Relaxed point defects in La3BiO (Pm-3m)

Each is one defect in a periodic cell, named by the atoms that it adds and removes. Nearby atoms may have rearranged, and its site needn't be the most stable one. Unless it was free, the lattice is the bulk crystal's, which may come from another functional.

One La vacancy (Bi10La29O10), relaxed in r2SCAN+rVV10:
49
Lattice="-5.0459 0 -10.0918 0 -10.0918 -10.0918 -10.0918 0 5.0459" pbc="T T T"
La -7.358 -10.023 -17.688
Bi -10.075 -9.999 -15.17
La -7.352 -7.571 -15.192
O -7.571 -7.588 -12.677
La -12.793 -10.051 -12.605
La -2.529 -10.09 -12.595
O -12.665 -7.572 -12.614
La -10.09 -7.602 -12.596
O -2.523 -7.569 -12.615
La -7.516 -5.066 -12.573
La -5.044 -7.594 -12.476
Bi -10.144 -5.054 -10.154
Bi -10.157 -10.075 -10.126
La -12.803 -7.586 -10.13
La -7.569 -7.569 -10.092
La -2.335 -7.552 -10.054
Bi -4.981 -5.062 -10.058
La -7.535 -2.544 -10.084
Bi -4.994 -10.084 -10.03
La -10.094 -7.543 -7.708
La -7.622 -10.071 -7.61
O -2.473 -7.565 -7.57
La -5.047 -7.535 -7.587
La -2.345 -5.086 -7.578
La -12.609 -5.048 -7.589
La -7.614 -5.026 -7.614
O -12.608 -2.515 -7.574
La -10.091 -2.495 -7.579
O -2.523 -2.523 -7.569
O -7.57 -2.446 -7.565
O -7.567 -7.55 -7.507
La -5.043 -2.662 -7.53
Bi -10.089 -4.979 -5.1
Bi -15.131 -0.049 -5.096
La -7.786 -7.567 -4.992
Bi -5.063 -5.138 -5.014
Bi -0.007 -4.997 -4.996
La -2.543 -2.558 -5.047
La -12.595 -2.488 -5.044
La -7.569 -2.523 -5.046
Bi -5.048 -0.067 -4.992
La -10.095 -2.384 -2.562
La -7.779 -5.114 -2.496
O -7.568 -2.6 -2.526
La -5.047 -2.551 -2.513
O -2.529 -2.531 -2.518
La 0 -2.523 -2.523
La -7.523 -0.02 -2.478
La -7.603 -2.502 -0.007
